Relaxed structures: I-43m Pd16S7(110) on Im-3m W(110)

1 cell of Pd16S7(110) on 8 of W(110), with [1-11] along [1-12]; the film is strained by −0.2% and −0.2% in the plane and +0.4% along its normal. The learned potential PET-MAD placed the film on the substrate, for up to three pairs of terminations. DFT then relaxed up to 6 Å on each side of the interface, with the rest of the substrate held and the rest of the film rigid, and the same atoms of each slab alone.

The interface (32 Pd, 14 S and 48 W atoms), relaxed in r2SCAN+rVV10:
94
Lattice="0 7.7376 0 -7.295 -2.5792 0 0 0 38.4" pbc="T T F"
W -6.382 -1.287 7.171
W -3.647 -1.287 7.171
W -7.294 1.292 7.171
W -4.559 1.292 7.171
W -1.823 1.292 7.171
W -5.47 3.872 7.171
W -2.735 3.872 7.171
W -0.911 6.451 7.171
W -7.294 -2.578 9.322
W -5.47 0.001 9.322
W -2.734 0.001 9.322
W -6.382 2.581 9.322
W -3.646 2.58 9.322
W -0.911 2.58 9.322
W -4.558 5.16 9.322
W -1.823 5.16 9.322
W -6.383 -1.29 11.55
W -3.647 -1.29 11.55
W -4.559 1.29 11.55
W -1.824 1.29 11.55
W -5.471 3.869 11.55
W -2.736 3.869 11.55
W 0 3.869 11.55
W -0.912 6.448 11.55
W -5.472 -0.002 13.786
W -2.737 -0.002 13.787
W -0.003 -0.001 13.781
W -6.387 2.576 13.786
W -3.648 2.578 13.785
W -0.912 2.58 13.785
W -4.56 5.156 13.786
W -1.824 5.156 13.789
W -6.385 -1.29 16.005
W -7.293 1.296 16.049
W -4.558 1.286 16.019
W -1.828 1.298 16.017
W -5.476 3.85 16.009
W -2.733 3.866 16.031
W -3.649 6.433 16.041
W -0.918 6.437 16.02
W -5.442 -0.02 18.199
W -2.704 0.046 18.228
W -7.284 5.132 18.175
W -4.653 5.102 18.217
W -0.855 2.548 18.261
W -6.382 2.583 18.288
W -3.641 2.598 18.257
W -1.835 5.151 18.278
S -2.919 3.965 20.182
Pd -3.682 6.356 20.186
Pd -6.587 -1.124 20.329
Pd -4.814 1.233 20.315
Pd -0.874 6.74 20.317
Pd -2.122 1.669 20.526
Pd -0.487 4.037 20.564
S -6.035 2.404 21.841
S -2.322 -0.18 22.02
Pd -6.206 4.591 22.213
Pd -4.537 -0.534 22.529
Pd -3.435 4.52 22.528
S -6.72 -0.995 22.783
Pd -1.313 2.906 23.074
Pd -4.296 2.02 23.282
Pd -1.214 6.009 23.276
S -3.891 4.929 24.734
Pd -0.347 0.587 24.753
S -2.603 1.608 24.816
Pd -3.259 -0.618 24.878
Pd -5.923 0.346 24.896
Pd -5.8 3.676 24.851
S -0.237 4.709 24.878
Pd -1.161 2.944 26.262
Pd -4.237 1.939 26.397
Pd -1.156 6.202 26.371
S -6.441 -1.019 26.831
Pd -3.322 4.517 26.945
Pd -4.237 -0.648 27.456
Pd -6.051 4.518 27.462
S -2.053 -0.231 27.99
S -5.744 2.324 28.023
Pd -2.418 1.964 28.471
Pd -0.639 4.49 28.468
Pd -7.035 -0.604 29.084
S -2.819 4.141 29.156
Pd -4.84 0.97 29.633
Pd -0.498 7.114 29.621
Pd -4.866 5.6 29.706
Pd -4.018 3.184 30.893
Pd -2.305 5.595 30.885
Pd -2.227 1.113 31.038
Pd -7.057 2.027 31.034
S -3.92 -0.458 31.2
S -0.379 2.424 31.238
S -6.14 4.15 31.194

The strained slab of I-43m Pd16S7(110) alone (32 Pd and 14 S atoms), relaxed in r2SCAN+rVV10:
46
Lattice="0 7.7376 0 -7.295 -2.5792 0 0 0 25.6" pbc="T T F"
Pd -3.287 6.309 7.137
Pd -4.726 0.88 7.422
Pd -0.513 7.038 7.428
S -2.803 4.06 7.51
Pd -6.923 -0.69 7.979
Pd -2.379 1.916 8.201
Pd -0.631 4.441 8.169
S -5.81 2.45 8.558
S -2.234 -0.227 8.71
Pd -5.961 4.571 9.353
Pd -4.32 -0.688 9.59
Pd -3.266 4.455 9.77
S -6.513 -1.082 10.141
Pd -4.314 2.002 10.264
Pd -1.216 6.217 10.302
Pd -1.094 2.93 10.449
Pd -5.913 0.403 11.931
S -2.683 1.59 11.902
S -0.295 4.797 11.913
S -3.882 4.912 11.923
Pd -3.287 -0.629 12.032
Pd -0.331 0.564 11.98
Pd -5.778 3.639 11.977
Pd -1.191 2.927 13.407
Pd -4.267 1.922 13.542
Pd -1.186 6.186 13.516
S -6.471 -1.035 13.975
Pd -3.352 4.501 14.09
Pd -4.267 -0.665 14.601
Pd -6.081 4.502 14.607
S -2.083 -0.247 15.135
S -5.774 2.308 15.168
Pd -2.448 1.948 15.616
Pd -0.669 4.474 15.613
Pd -7.065 -0.62 16.229
S -2.849 4.125 16.301
Pd -4.869 0.954 16.778
Pd -0.528 7.098 16.766
Pd -4.896 5.584 16.851
Pd -4.048 3.168 18.038
Pd -2.335 5.579 18.03
Pd -2.257 1.097 18.183
Pd -7.087 2.011 18.178
S -3.95 -0.474 18.345
S -6.17 4.134 18.339
S -0.409 2.408 18.383

The interface (32 Pd, 14 S and 48 W atoms), relaxed in r2SCAN+rVV10:
94
Lattice="0 7.7376 0 -7.295 -2.5792 0 0 0 38.4" pbc="T T F"
W -6.382 -1.287 7.16
W -3.647 -1.287 7.16
W -7.294 1.292 7.16
W -4.559 1.292 7.16
W -1.823 1.292 7.16
W -5.47 3.872 7.16
W -2.735 3.872 7.16
W -0.911 6.451 7.16
W -7.294 -2.578 9.311
W -5.47 0.001 9.311
W -2.734 0.001 9.311
W -6.382 2.581 9.311
W -3.646 2.58 9.311
W -0.911 2.58 9.311
W -4.558 5.16 9.311
W -1.823 5.16 9.311
W -6.383 -1.29 11.539
W -3.647 -1.29 11.539
W -4.559 1.29 11.539
W -1.824 1.29 11.539
W -5.471 3.869 11.539
W -2.736 3.869 11.539
W 0 3.869 11.539
W -0.912 6.448 11.539
W -5.473 -0.002 13.771
W -2.738 -0.001 13.779
W 0 0.002 13.771
W -6.383 2.581 13.779
W -3.651 2.58 13.774
W -0.914 2.58 13.774
W -4.563 5.161 13.778
W -1.826 5.161 13.774
W -6.381 -1.292 16.005
W -3.658 -1.284 16.022
W -4.562 1.294 16.02
W -1.834 1.286 15.993
W -5.48 3.877 16.022
W -2.752 3.88 16.012
W -0.001 3.879 15.993
W -0.918 6.448 16.021
W -5.555 0.059 18.214
W -0.085 0.059 18.215
W -3.593 2.517 18.201
W -0.947 2.604 18.157
W -1.748 5.127 18.204
W -2.794 -0.044 18.301
W -6.363 2.648 18.3
W -4.593 5.183 18.301
S -6.073 -1.508 19.967
S -4.797 3.481 20.008
S -3.058 5.935 20.013
Pd -1.938 1.602 20.333
Pd -0.33 3.869 20.335
Pd -4.733 1.123 20.42
Pd -0.811 6.662 20.422
Pd -2.88 3.995 21.684
Pd -3.187 -0.422 21.898
Pd -6.127 3.152 21.904
S -1.037 2.658 22.33
Pd -5.374 5.742 22.322
Pd -6.151 0.521 22.937
Pd -0.713 0.456 22.942
S -4.018 0.957 23.479
S -0.386 6.043 23.506
Pd -4.311 3.146 23.966
Pd -2.56 5.622 23.958
Pd -1.583 3.073 24.512
S -4.777 5.336 24.524
Pd -2.493 0.495 25.059
Pd -6.711 2.18 25.081
Pd -6.711 -1.082 25.186
Pd -4.118 -1.027 26.639
Pd -4.016 2.188 26.64
S -2.128 3.472 26.648
Pd -1.532 5.674 26.585
S -0.881 0.15 26.701
S -5.854 0.805 26.732
Pd -5.864 4.243 26.654
Pd -6.597 -1.087 28.164
Pd -2.539 0.512 28.336
Pd -6.787 2.259 28.339
S -4.692 5.223 28.475
Pd -1.476 2.999 28.771
Pd -2.502 5.567 29.064
Pd -4.258 3.072 29.195
S -3.986 0.948 30.1
S -0.461 6.101 30.058
Pd -6.165 0.498 30.412
Pd -0.632 0.582 30.387
Pd -5.153 5.667 30.646
S -1.068 2.762 31.061
Pd -2.871 -0.67 31.205
Pd -5.944 3.093 31.279
Pd -2.936 4.125 31.29

The strained slab of I-43m Pd16S7(110) alone (32 Pd and 14 S atoms), relaxed in r2SCAN+rVV10:
46
Lattice="0 7.7376 0 -7.295 -2.5792 0 0 0 25.6" pbc="T T F"
S -6.076 -1.502 7.235
S -4.439 2.738 7.268
S -2.228 5.856 7.269
Pd -5.358 0.639 7.46
Pd -0.555 7.42 7.465
Pd -2.355 1.802 7.639
Pd -0.658 4.201 7.649
Pd -3.247 4.234 8.724
Pd -3.132 -0.46 8.872
Pd -6.074 3.106 8.881
S -1.127 2.723 9.353
Pd -5.395 5.752 9.385
Pd -6.225 0.502 10.02
Pd -0.725 0.533 10.021
S -4.041 0.884 10.501
S -0.335 6.085 10.523
Pd -4.361 3.087 11.043
Pd -2.532 5.683 11.034
Pd -1.65 3.12 11.536
S -4.752 5.309 11.598
Pd -2.524 0.514 12.119
Pd -6.742 2.199 12.141
Pd -6.742 -1.063 12.246
Pd -1.564 5.693 13.646
Pd -4.149 -1.008 13.699
Pd -4.047 2.207 13.7
S -2.159 3.491 13.708
Pd -5.896 4.263 13.714
S -0.912 0.17 13.761
S -5.885 0.824 13.791
Pd -6.628 -1.068 15.224
Pd -2.571 0.531 15.396
Pd -6.818 2.279 15.399
S -4.723 5.242 15.535
Pd -1.507 3.018 15.831
Pd -2.534 5.587 16.124
Pd -4.289 3.091 16.255
S -0.492 6.12 17.118
S -4.017 0.967 17.16
Pd -0.663 0.602 17.447
Pd -6.196 0.517 17.472
Pd -5.184 5.686 17.706
S -1.1 2.781 18.121
Pd -2.902 -0.651 18.265
Pd -5.976 3.112 18.339
Pd -2.968 4.144 18.35
